Relaxed structures: P2/c ScTaO4(010) on P63mc GaN(10-10)

2 cells of ScTaO4(010) on 3 of GaN(10-10), with [001] along [0001]; the film is strained by +2.1% and −1.2% in the plane and +0.0% along its normal. The learned potential PET-MAD placed the film on the substrate, for up to three pairs of terminations. DFT then relaxed up to 6 Å on each side of the interface, with the rest of the substrate held and the rest of the film rigid, and the same atoms of each slab alone.

The interface (42 Ga, 42 N, 64 O, 16 Sc and 16 Ta atoms), relaxed in r2SCAN+rVV10:
180
Lattice="0 5.1828 0 -9.5471 0 0 0 0 53.76" pbc="T T F"
N -6.364 3.224 6.644
N -3.182 3.224 6.644
N 0.001 3.224 6.644
Ga -6.366 5.015 6.908
Ga -3.183 5.015 6.908
Ga -0.001 5.015 6.908
Ga -7.954 2.605 7.449
Ga -4.772 2.605 7.449
Ga -1.59 2.605 7.449
N -7.957 0.658 7.523
N -4.774 0.658 7.523
N -1.592 0.658 7.523
N -7.955 3.223 9.369
N -4.773 3.223 9.369
N -1.59 3.223 9.369
Ga -7.957 5.163 9.423
Ga -4.774 5.163 9.423
Ga -1.592 5.163 9.423
N -6.367 0.646 10.287
N -3.184 0.646 10.287
N -0.002 0.646 10.287
Ga -9.546 2.606 10.277
Ga -6.364 2.606 10.277
Ga -3.181 2.606 10.277
Ga -6.365 0 12.125
Ga -3.182 0 12.125
Ga 0 0 12.125
N -6.365 3.23 12.125
N -3.182 3.23 12.125
N 0 3.23 12.125
N -7.956 0.639 13.044
N -4.774 0.639 13.044
N -1.591 0.639 13.044
Ga -7.956 2.591 13.044
Ga -4.774 2.591 13.044
Ga -1.591 2.591 13.044
Ga -7.956 0 14.881
Ga -4.774 0 14.881
Ga -1.591 0 14.881
N -7.956 3.23 14.881
N -4.774 3.23 14.881
N -1.591 3.23 14.881
N -6.365 0.639 15.8
N -3.182 0.639 15.8
N 0 0.639 15.8
Ga -6.365 2.591 15.8
Ga -3.182 2.591 15.8
Ga 0 2.591 15.8
Ga -6.365 0 17.637
Ga -3.182 0 17.637
Ga 0 0 17.637
N -6.365 3.23 17.637
N -3.182 3.23 17.637
N 0 3.23 17.637
N -7.956 0.639 18.556
N -4.774 0.639 18.556
N -1.591 0.639 18.556
Ga -7.956 2.591 18.556
Ga -4.774 2.591 18.556
Ga -1.591 2.591 18.556
Ga -7.96 0.008 20.427
Ga -4.805 0.012 20.382
N -7.963 3.231 20.404
N -4.791 3.246 20.377
N -1.569 3.226 20.386
Ga -1.571 5.176 20.381
N -3.19 0.654 21.218
Ga -3.186 2.593 21.233
Ga -9.541 2.56 21.323
Ga -6.368 2.611 21.306
N -0.012 0.609 21.353
N -6.362 0.659 21.356
Ga -3.191 0.013 23.021
N -3.164 3.258 23.045
N -6.356 3.301 23.15
N -0.001 3.17 23.198
Ga -0.06 5.123 23.244
Ga -6.323 0.076 23.253
Ga -1.643 2.441 23.922
Ga -4.732 2.67 23.949
Ga -7.903 2.55 24.024
N -1.698 0.538 24.067
N -7.996 0.625 24.077
N -4.672 0.762 24.099
O -4.573 3.687 25.649
O -7.078 2.37 25.849
O -2.2 2.456 25.791
Sc -3.332 0.501 25.864
O -9.277 3.956 25.883
Sc -8.154 0.466 26.199
Ta -5.731 3.043 26.985
Ta -0.964 3.2 27.019
O -4.679 1.374 27.262
O -9.507 1.49 27.332
O -6.743 4.741 27.314
O -2.053 4.84 27.326
O -4.695 4.003 28.538
O -6.777 2.106 28.572
O -2.015 2.215 28.602
O -9.482 4.11 28.61
Ta -5.715 0.483 28.93
Ta -1.007 0.567 28.95
Sc -8.13 3.105 29.808
Sc -3.358 3.118 29.827
O -9.264 1.342 30.119
O -4.476 1.317 30.097
O -6.981 4.875 30.104
O -2.239 4.904 30.122
O -7.001 2.301 31.45
O -2.228 2.301 31.45
O -9.257 3.921 31.452
O -4.483 3.921 31.452
Sc -8.131 0.52 31.765
Sc -3.358 0.52 31.765
Ta -5.745 3.112 32.616
Ta -0.971 3.112 32.616
O -9.473 1.474 33.016
O -4.699 1.474 33.016
O -6.784 4.754 33.015
O -2.01 4.754 33.015
O -6.786 2.161 34.222
O -2.012 2.161 34.222
O -9.476 4.063 34.224
O -4.702 4.063 34.224
Ta -5.745 0.521 34.622
Ta -0.972 0.521 34.622
Sc -8.132 3.11 35.473
Sc -3.359 3.11 35.473
O -9.256 1.329 35.786
O -4.483 1.329 35.786
O -7.004 4.894 35.787
O -2.23 4.894 35.787
O -7.001 2.301 37.123
O -2.228 2.301 37.123
O -9.257 3.921 37.126
O -4.483 3.921 37.126
Sc -8.131 0.52 37.439
Sc -3.358 0.52 37.439
Ta -5.745 3.112 38.29
Ta -0.971 3.112 38.29
O -9.473 1.474 38.69
O -4.699 1.474 38.69
O -6.784 4.754 38.689
O -2.01 4.754 38.689
O -6.786 2.161 39.896
O -2.012 2.161 39.896
O -9.476 4.063 39.897
O -4.702 4.063 39.897
Ta -5.745 0.521 40.295
Ta -0.972 0.521 40.295
Sc -8.132 3.11 41.147
Sc -3.359 3.11 41.147
O -9.256 1.329 41.46
O -4.483 1.329 41.46
O -7.004 4.894 41.461
O -2.23 4.894 41.461
O -6.999 2.292 42.774
O -2.225 2.292 42.774
O -9.26 3.932 42.778
O -4.487 3.932 42.778
Sc -8.131 0.52 43.126
Sc -3.357 0.52 43.126
Ta -5.744 3.111 43.919
Ta -0.971 3.111 43.919
O -9.47 1.504 44.358
O -4.697 1.504 44.358
O -6.79 4.726 44.358
O -2.016 4.726 44.358
O -6.824 2.118 45.535
O -2.05 2.118 45.535
O -9.445 4.104 45.539
O -4.671 4.104 45.539
Ta -5.751 0.518 46.042
Ta -0.977 0.518 46.042
Sc -8.136 3.107 46.596
Sc -3.362 3.107 46.596
O -9.376 1.518 47.124
O -4.602 1.518 47.124
O -6.901 4.703 47.123
O -2.127 4.703 47.123

The strained slab of P2/c ScTaO4(010) alone (64 O, 16 Sc and 16 Ta atoms), relaxed in r2SCAN+rVV10:
96
Lattice="0 5.1828 0 -9.5471 0 0 0 0 34.56" pbc="T T F"
O -6.915 2.125 6.611
O -2.141 2.125 6.61
O -9.388 4.11 6.61
O -4.614 4.11 6.61
Sc -8.151 0.525 7.118
Sc -3.377 0.525 7.118
Ta -5.764 3.117 7.693
Ta -0.991 3.117 7.693
O -9.458 1.513 8.19
O -4.684 1.514 8.19
O -6.843 4.722 8.19
O -2.069 4.722 8.191
O -6.807 2.142 9.38
O -2.034 2.141 9.38
O -9.492 4.094 9.38
O -4.718 4.095 9.38
Ta -5.763 0.526 9.808
Ta -0.989 0.526 9.809
Sc -8.15 3.118 10.613
Sc -3.376 3.118 10.613
O -9.28 1.343 10.954
O -4.506 1.343 10.954
O -7.019 4.892 10.954
O -2.245 4.892 10.954
O -7.02 2.307 12.274
O -2.247 2.307 12.274
O -9.276 3.927 12.277
O -4.502 3.927 12.277
Sc -8.15 0.526 12.589
Sc -3.377 0.526 12.589
Ta -5.764 3.118 13.44
Ta -0.99 3.118 13.44
O -9.492 1.48 13.841
O -4.718 1.48 13.841
O -6.803 4.76 13.839
O -2.03 4.76 13.839
O -6.805 2.167 15.046
O -2.031 2.167 15.046
O -9.495 4.069 15.048
O -4.721 4.069 15.048
Ta -5.764 0.527 15.446
Ta -0.991 0.527 15.446
Sc -8.151 3.116 16.298
Sc -3.378 3.116 16.298
O -9.275 1.335 16.611
O -4.502 1.335 16.611
O -7.023 4.9 16.611
O -2.249 4.9 16.611
O -7.02 2.307 17.948
O -2.247 2.307 17.948
O -9.276 3.927 17.951
O -4.502 3.927 17.951
Sc -8.15 0.526 18.263
Sc -3.377 0.526 18.263
Ta -5.764 3.118 19.114
Ta -0.99 3.118 19.114
O -9.492 1.48 19.515
O -4.718 1.48 19.515
O -6.803 4.76 19.513
O -2.03 4.76 19.513
O -6.805 2.167 20.72
O -2.031 2.167 20.72
O -9.495 4.069 20.722
O -4.721 4.069 20.722
Ta -5.764 0.527 21.12
Ta -0.991 0.527 21.12
Sc -8.151 3.116 21.972
Sc -3.378 3.116 21.972
O -9.275 1.335 22.285
O -4.502 1.335 22.285
O -7.023 4.9 22.285
O -2.249 4.9 22.285
O -7.018 2.298 23.599
O -2.244 2.298 23.599
O -9.279 3.937 23.602
O -4.506 3.937 23.602
Sc -8.15 0.526 23.95
Sc -3.376 0.526 23.95
Ta -5.763 3.117 24.743
Ta -0.99 3.117 24.743
O -9.489 1.51 25.182
O -4.716 1.51 25.182
O -6.809 4.731 25.182
O -2.035 4.731 25.182
O -6.843 2.123 26.359
O -2.069 2.123 26.359
O -9.464 4.11 26.364
O -4.69 4.11 26.364
Ta -5.77 0.524 26.867
Ta -0.996 0.524 26.867
Sc -8.155 3.112 27.421
Sc -3.381 3.112 27.421
O -9.395 1.524 27.949
O -4.621 1.524 27.949
O -6.92 4.709 27.947
O -2.146 4.709 27.947
